Relaxed point defects in GaNaAsSbSr2BaTe2 (P21/c)

Each is one defect in a periodic cell, named by the atoms that it adds and removes. Nearby atoms may have rearranged, and its site needn't be the most stable one. Unless it was free, the lattice is the bulk crystal's, which may come from another functional.

One Te vacancy (As8Ba8Ga8Na8Sb8Sr16Te15), relaxed in r2SCAN+rVV10:
71
Lattice="1.3861 9.4763 -7.9687 0 -18.9525 0 -17.113 -9.4763 7.9891" pbc="T T T"
Na 0.243 -5.899 -7.424
Na 0.238 3.579 -7.422
Sb -1.043 -10.871 -5.094
Sb -1.028 -1.398 -5.085
As -0.836 -5.708 -4.76
As -0.843 3.771 -4.758
Te -5.145 -3.541 -4.36
Te -5.156 -13.018 -4.328
Te -5.194 -8.276 -4.296
Te -5.194 1.172 -4.295
Ga -0.316 -13.025 -3.543
Ga -0.295 -3.558 -3.545
Na -0.44 -8.317 -3.435
Na -0.43 1.163 -3.432
Sr -3.459 -10.594 -2.692
Sr -3.453 -1.12 -2.688
Ba -3.325 -15.404 -2.626
Ba -3.319 -5.923 -2.626
Sr -7.513 -13.039 -1.983
Sr -7.545 -8.293 -1.951
Sr -7.492 -3.561 -2.011
Sr -7.547 1.173 -1.951
Ba -11.708 -10.718 -1.309
Sr -11.578 -5.858 -1.284
Ba -11.711 -1.186 -1.344
Sr -11.559 -15.274 -1.236
Sb -1.731 -12.817 -1.11
Sb -1.731 -3.342 -1.108
As -1.533 -17.992 -0.777
As -1.536 -8.513 -0.777
Ga -14.722 -17.769 -0.42
Te -5.838 -10.679 -0.363
Ga -14.722 -8.296 -0.421
Te -5.832 -1.198 -0.362
Te -5.885 -15.398 -0.303
Te -5.878 -5.927 -0.299
Te -9.853 -3.553 0.324
Te -9.904 -17.741 0.388
Ga -1.007 -10.664 0.449
Te -9.902 -8.297 0.385
Ga -1.008 -1.192 0.443
As -14.201 -10.442 0.803
As -14.195 -0.973 0.791
Sb -13.999 -15.626 1.136
Sb -13.999 -6.135 1.123
Sr -4.139 -13.095 1.297
Sr -4.157 -3.619 1.303
Ba -4.014 -17.764 1.362
Ba -4.011 -8.295 1.363
Sr -8.189 -20.132 1.977
Sr -8.241 -15.379 2.022
Sr -8.186 -10.668 1.959
Sr -8.24 -5.919 2.04
Ba -12.387 -13.033 2.6
Ba -12.414 -3.555 2.642
Sr -12.276 -17.843 2.719
Sr -12.278 -8.351 2.713
Na -15.278 -20.114 3.458
Na -15.264 -10.62 3.472
Ga -15.406 -15.424 3.565
Ga -15.416 -5.918 3.56
Te -10.551 -20.154 4.331
Te -10.59 -15.405 4.35
Te -10.544 -10.678 4.283
Te -10.597 -5.925 4.388
As -14.896 -22.72 4.776
As -14.862 -13.251 4.756
Sb -14.673 -17.585 5.135
Sb -14.662 -8.044 5.139
Na -15.962 -22.539 7.448
Na -15.963 -13.058 7.42
